Relaxed surfaces of PtNiSiGe (P21/m)

Miller indices refer to the conventional cell with roughly a = 5.4 Å, b = 3.5 Å, c = 6.0 Å, beta = 90.5°. A slab's termination, or an adsorbate's site, needn't be the most stable one. Unless it was free, the lattice is the bulk crystal's, which may come from another functional.

A (001) slab (6 Ge, 6 Ni, 6 Pt and 6 Si atoms), relaxed in r2SCAN:
24
Lattice="3.525 0 0 0 5.4272 0 0 0 30.9715" pbc="T T F"
Ge 2.644 1.957 7.179
Pt 0.881 0.103 7.952
Ni 0.881 2.8 8.565
Si 2.644 4.304 8.963
Si 0.881 1.146 10.063
Ni 2.644 2.7 10.609
Pt 2.644 0.03 11.263
Ge 0.881 3.632 11.963
Ge 2.644 1.804 13.042
Pt 0.881 5.396 13.765
Ni 0.881 2.748 14.423
Si 2.644 4.322 15.014
Si 0.881 1.089 15.958
Ni 2.644 2.663 16.549
Pt 2.644 0.016 17.206
Ge 0.881 3.608 17.93
Ge 2.644 1.779 19.008
Pt 0.881 5.381 19.708
Ni 0.881 2.712 20.363
Si 2.644 4.265 20.908
Si 0.881 1.107 22.009
Ni 2.644 2.611 22.407
Pt 2.644 5.308 23.019
Ge 0.881 3.455 23.792

A (11-1) slab (8 Ge, 8 Ni, 8 Pt and 8 Si atoms), relaxed in r2SCAN:
32
Lattice="6.4715 0 0 -1.9334 6.634 0 0 0 24.466" pbc="T T F"
Ni 2.417 4.314 7.82
Ge 2.449 6.542 7.88
Si 0.248 3.861 7.991
Ge 1.945 0.668 8.162
Pt 4.866 5.396 8.31
Pt -0.475 1.645 8.382
Si 4.112 3.106 8.649
Ni 1.789 2.714 9.531
Ni 0.772 5.268 9.796
Si 4.978 5.022 10.622
Ge 2.548 0.761 10.846
Pt 3.093 6.526 10.798
Ge 0.031 1.908 10.885
Pt 4.047 2.792 11.074
Si 2.184 4.313 11.271
Ni -0.103 4.019 12.084
Ni -1.119 6.556 12.382
Si 3.065 6.261 13.195
Pt 3.135 1.148 13.392
Ge 0.681 2.032 13.581
Ge 4.635 3.179 13.62
Pt 2.157 4.048 13.668
Si 0.271 5.552 13.844
Ni 4.478 5.306 14.67
Ni 5.394 1.226 14.935
Si 3.07 0.835 15.817
Pt 1.186 2.295 16.084
Pt 0.384 5.179 16.156
Ge 5.238 3.272 16.304
Si 0.463 0.079 16.475
Ge 2.8 4.032 16.586
Ni 2.832 6.26 16.646

A (011) slab (8 Ge, 8 Ni, 8 Pt and 8 Si atoms), relaxed in r2SCAN:
32
Lattice="5.4272 0 0 -0.016 6.91 0 0 0 25.3814" pbc="T T F"
Ge 3.581 0.661 7.002
Si 4.306 4.138 7.441
Pt 5.333 2.136 8.139
Ni 2.66 5.479 8.184
Pt 5.338 6.139 8.2
Ni 2.735 2.836 8.492
Ge 1.79 0.711 8.986
Si 1.015 4.152 9.066
Si 4.285 2.543 10.234
Ge 3.657 5.983 10.198
Ni 2.648 3.903 10.984
Pt 5.417 0.605 11.094
Pt 0.009 4.458 11.277
Ni 2.733 1.165 11.363
Si 1.107 2.502 12.164
Ge 1.78 6.001 12.198
Si 4.304 0.812 13.217
Ge 3.615 4.223 13.183
Ni 2.678 2.149 14.018
Pt 5.387 5.765 14.104
Pt -0.006 2.709 14.288
Ni 2.747 6.321 14.397
Si 1.127 0.77 15.147
Ge 1.738 4.241 15.183
Si 4.381 6.072 16.315
Ge 3.622 2.603 16.396
Ni 2.676 0.478 16.89
Pt 0.078 1.177 17.243
Pt 0.057 4.085 17.181
Ni 2.735 4.744 17.197
Si 1.09 6.086 17.941
Ge 1.83 2.653 18.379

A (102) slab (8 Ge, 8 Ni, 8 Pt and 8 Si atoms), relaxed in r2SCAN:
32
Lattice="3.525 0 0 0 12.389 0 0 0 23.8401" pbc="T T F"
Ni 0.881 12.005 7.502
Si 0.881 9.801 7.726
Pt 0.881 2.296 7.932
Ge 0.881 6.347 7.879
Ge 2.644 4.222 7.964
Si 2.644 0.754 8.312
Pt 2.644 8.329 8.268
Ni 2.644 10.935 8.99
Ni 0.881 4.39 9.747
Si 0.881 2.224 10.298
Pt 0.881 7.001 10.391
Ge 2.644 8.936 10.642
Ge 0.881 11.083 10.582
Pt 2.644 0.665 10.828
Si 2.644 5.471 10.949
Ni 2.644 3.285 11.551
Ni 0.881 9.104 12.289
Si 0.881 6.918 12.891
Pt 0.881 11.724 13.012
Ge 0.881 3.453 13.199
Ge 2.644 1.306 13.258
Pt 2.644 5.389 13.449
Si 2.644 10.165 13.542
Ni 2.644 7.999 14.093
Ni 0.881 1.454 14.85
Si 0.881 11.635 15.528
Pt 0.881 4.06 15.572
Ge 0.881 8.167 15.876
Pt 2.644 10.093 15.908
Ge 2.644 6.042 15.961
Si 2.644 2.588 16.114
Ni 2.644 0.384 16.338
